Relaxed structures from a DFT study of BI3 adsorbed on Cu(111)

They can include metastable forms and reference structures, such as a clean host or a free molecule. Learned potentials proposed many of the starting structures, and made any amorphous part.

A slab (BCu64I3), relaxed in rev-vdW-DF2 with the first 32 atoms held:
68
Lattice="10.2041 0 0 -5.102 8.837 0 0 0 22.5" pbc="T T F"
Cu 1.276 0.736 6
Cu 3.826 0.736 6
Cu 6.378 0.736 6
Cu 8.929 0.736 6
Cu 0 2.946 6
Cu 2.551 2.946 6
Cu 5.102 2.946 6
Cu 7.653 2.946 6
Cu -1.276 5.155 6
Cu 1.275 5.155 6
Cu 3.826 5.155 6
Cu 6.378 5.155 6
Cu -2.551 7.364 6
Cu 0 7.364 6
Cu 2.551 7.364 6
Cu 5.102 7.364 6
Cu 0 0 8.083
Cu 2.551 0 8.083
Cu 5.102 0 8.083
Cu 7.653 0 8.083
Cu -1.276 2.209 8.083
Cu 1.275 2.209 8.083
Cu 3.826 2.209 8.083
Cu 6.378 2.209 8.083
Cu -2.551 4.418 8.083
Cu 0 4.418 8.083
Cu 2.551 4.418 8.083
Cu 5.102 4.418 8.083
Cu -3.827 6.628 8.083
Cu -1.276 6.628 8.083
Cu 1.276 6.628 8.083
Cu 3.826 6.628 8.083
Cu -0.037 1.496 10.144
Cu 2.525 1.486 10.148
Cu 5.068 1.486 10.14
Cu 7.621 1.501 10.145
Cu 1.24 3.698 10.148
Cu 3.798 3.703 10.148
Cu -2.583 5.911 10.133
Cu 2.527 5.912 10.144
Cu 1.234 8.117 10.145
Cu 3.802 8.113 10.147
Cu -1.311 3.698 10.152
Cu 6.354 3.705 10.171
Cu -0.04 5.914 10.166
Cu 5.072 5.908 10.154
Cu -3.855 8.104 10.172
Cu -1.305 8.12 10.153
Cu 1.228 0.77 12.193
Cu 3.786 0.776 12.206
Cu 6.334 0.761 12.192
Cu 8.883 0.758 12.195
Cu 7.602 2.921 12.242
Cu -0.027 2.964 12.213
Cu 2.51 2.968 12.213
Cu 5.049 2.958 12.19
Cu -1.33 5.189 12.209
Cu 1.247 5.177 12.193
Cu 3.776 5.168 12.212
Cu 6.351 5.185 12.217
Cu -2.586 7.377 12.227
Cu 0 7.404 12.238
Cu 2.505 7.39 12.197
Cu 5.024 7.421 12.242
B -2.594 5.907 13.857
I -1.655 3.931 14.759
I 5.409 6.024 14.751
I -1.411 7.699 14.796

A slab (BCu64I3), relaxed in rev-vdW-DF2 with the first 32 atoms held:
68
Lattice="10.2041 0 0 -5.102 8.837 0 0 0 22.5" pbc="T T F"
Cu 1.276 0.736 6
Cu 3.826 0.736 6
Cu 6.378 0.736 6
Cu 8.929 0.736 6
Cu 0 2.946 6
Cu 2.551 2.946 6
Cu 5.102 2.946 6
Cu 7.653 2.946 6
Cu -1.276 5.155 6
Cu 1.275 5.155 6
Cu 3.826 5.155 6
Cu 6.378 5.155 6
Cu -2.551 7.364 6
Cu 0 7.364 6
Cu 2.551 7.364 6
Cu 5.102 7.364 6
Cu 0 0 8.083
Cu 2.551 0 8.083
Cu 5.102 0 8.083
Cu 7.653 0 8.083
Cu -1.276 2.209 8.083
Cu 1.275 2.209 8.083
Cu 3.826 2.209 8.083
Cu 6.378 2.209 8.083
Cu -2.551 4.418 8.083
Cu 0 4.418 8.083
Cu 2.551 4.418 8.083
Cu 5.102 4.418 8.083
Cu -3.827 6.628 8.083
Cu -1.276 6.628 8.083
Cu 1.276 6.628 8.083
Cu 3.826 6.628 8.083
Cu 2.52 1.494 10.136
Cu 1.248 3.709 10.148
Cu -1.311 8.122 10.131
Cu 1.251 8.117 10.142
Cu 3.804 8.118 10.125
Cu -0.028 1.484 10.15
Cu 5.067 1.506 10.153
Cu 7.619 1.5 10.155
Cu -1.314 3.699 10.157
Cu 3.803 3.714 10.181
Cu 6.346 3.695 10.161
Cu -2.592 5.903 10.16
Cu -0.021 5.909 10.158
Cu 2.515 5.906 10.153
Cu 5.081 5.898 10.163
Cu -3.873 8.114 10.163
Cu 1.243 0.765 12.204
Cu 3.768 0.751 12.198
Cu 6.319 0.753 12.193
Cu 8.897 0.769 12.195
Cu 5.036 2.946 12.242
Cu -0.033 2.955 12.194
Cu 2.499 2.954 12.19
Cu 7.654 2.951 12.237
Cu -1.305 5.191 12.195
Cu 1.208 5.16 12.241
Cu 6.36 5.182 12.249
Cu -2.58 7.394 12.192
Cu -0.051 7.403 12.193
Cu 2.502 7.45 12.223
Cu 3.805 5.21 12.252
Cu 5.065 7.392 12.257
B 3.71 6.762 13.73
I 6.37 3.557 14.484
I 2.289 5.317 14.806
I 5.038 7.803 15.176

A slab (BCu64I3), relaxed in rev-vdW-DF2 with the first 32 atoms held:
68
Lattice="10.2041 0 0 -5.102 8.837 0 0 0 22.5" pbc="T T F"
Cu 1.276 0.736 6
Cu 3.826 0.736 6
Cu 6.378 0.736 6
Cu 8.929 0.736 6
Cu 0 2.946 6
Cu 2.551 2.946 6
Cu 5.102 2.946 6
Cu 7.653 2.946 6
Cu -1.276 5.155 6
Cu 1.275 5.155 6
Cu 3.826 5.155 6
Cu 6.378 5.155 6
Cu -2.551 7.364 6
Cu 0 7.364 6
Cu 2.551 7.364 6
Cu 5.102 7.364 6
Cu 0 0 8.083
Cu 2.551 0 8.083
Cu 5.102 0 8.083
Cu 7.653 0 8.083
Cu -1.276 2.209 8.083
Cu 1.275 2.209 8.083
Cu 3.826 2.209 8.083
Cu 6.378 2.209 8.083
Cu -2.551 4.418 8.083
Cu 0 4.418 8.083
Cu 2.551 4.418 8.083
Cu 5.102 4.418 8.083
Cu -3.827 6.628 8.083
Cu -1.276 6.628 8.083
Cu 1.276 6.628 8.083
Cu 3.826 6.628 8.083
Cu -1.301 3.687 10.143
Cu -2.58 5.9 10.144
Cu -0.03 5.909 10.148
Cu -3.85 8.115 10.141
Cu -1.303 8.114 10.123
Cu 1.247 8.116 10.12
Cu -0.033 1.494 10.157
Cu 2.54 1.496 10.175
Cu 5.073 1.506 10.153
Cu 7.625 1.489 10.167
Cu 1.247 3.683 10.177
Cu 3.798 3.702 10.161
Cu 6.352 3.687 10.185
Cu 2.533 5.902 10.15
Cu 5.062 5.901 10.154
Cu 3.795 8.139 10.175
Cu 1.249 0.735 12.187
Cu 6.336 0.757 12.222
Cu -0.016 2.984 12.237
Cu 7.6 2.991 12.241
Cu -1.319 5.185 12.186
Cu 1.23 5.189 12.186
Cu 3.792 5.232 12.238
Cu 6.349 5.205 12.195
Cu -0.049 7.342 12.232
Cu -2.591 7.378 12.217
Cu 2.494 7.394 12.206
Cu 5.078 7.394 12.194
Cu 3.786 0.725 12.258
Cu 8.893 0.724 12.258
Cu 2.506 2.941 12.25
Cu 5.066 2.966 12.257
B 0.005 8.785 13.6
I -1.276 2.261 14.472
I 3.695 3.844 14.478
I 5.178 0.016 15.702

A slab (BCu64I3), relaxed in rev-vdW-DF2 with the first 32 atoms held:
68
Lattice="10.2041 0 0 -5.102 8.837 0 0 0 22.5" pbc="T T F"
Cu 1.276 0.736 6
Cu 3.826 0.736 6
Cu 6.378 0.736 6
Cu 8.929 0.736 6
Cu 0 2.946 6
Cu 2.551 2.946 6
Cu 5.102 2.946 6
Cu 7.653 2.946 6
Cu -1.276 5.155 6
Cu 1.275 5.155 6
Cu 3.826 5.155 6
Cu 6.378 5.155 6
Cu -2.551 7.364 6
Cu 0 7.364 6
Cu 2.551 7.364 6
Cu 5.102 7.364 6
Cu 0 0 8.083
Cu 2.551 0 8.083
Cu 5.102 0 8.083
Cu 7.653 0 8.083
Cu -1.276 2.209 8.083
Cu 1.275 2.209 8.083
Cu 3.826 2.209 8.083
Cu 6.378 2.209 8.083
Cu -2.551 4.418 8.083
Cu 0 4.418 8.083
Cu 2.551 4.418 8.083
Cu 5.102 4.418 8.083
Cu -3.827 6.628 8.083
Cu -1.276 6.628 8.083
Cu 1.276 6.628 8.083
Cu 3.826 6.628 8.083
Cu -0.026 1.492 10.142
Cu 5.071 1.483 10.141
Cu 7.623 1.486 10.136
Cu -0.017 5.901 10.145
Cu 2.518 5.899 10.145
Cu -3.858 8.115 10.139
Cu -1.309 8.118 10.139
Cu 3.796 8.114 10.145
Cu 2.517 1.51 10.168
Cu -1.319 3.699 10.158
Cu 1.255 3.705 10.153
Cu 3.805 3.696 10.174
Cu 6.35 3.705 10.159
Cu -2.594 5.908 10.15
Cu 5.063 5.893 10.182
Cu 1.241 8.13 10.162
Cu 1.231 0.747 12.208
Cu 3.766 0.741 12.203
Cu 8.913 0.75 12.208
Cu 5.06 2.917 12.241
Cu -0.043 2.952 12.182
Cu -1.325 5.189 12.176
Cu 1.184 5.206 12.222
Cu 3.795 5.199 12.234
Cu 6.352 5.206 12.248
Cu -2.594 7.402 12.202
Cu -0.06 7.395 12.186
Cu 2.518 7.403 12.175
Cu 5.066 7.406 12.205
Cu 6.337 0.753 12.259
Cu 2.505 2.935 12.257
Cu 7.654 2.924 12.25
B 6.374 2.222 13.745
I 2.392 4.493 14.467
I 6.548 4.225 14.822
I 6.246 0.534 15.191
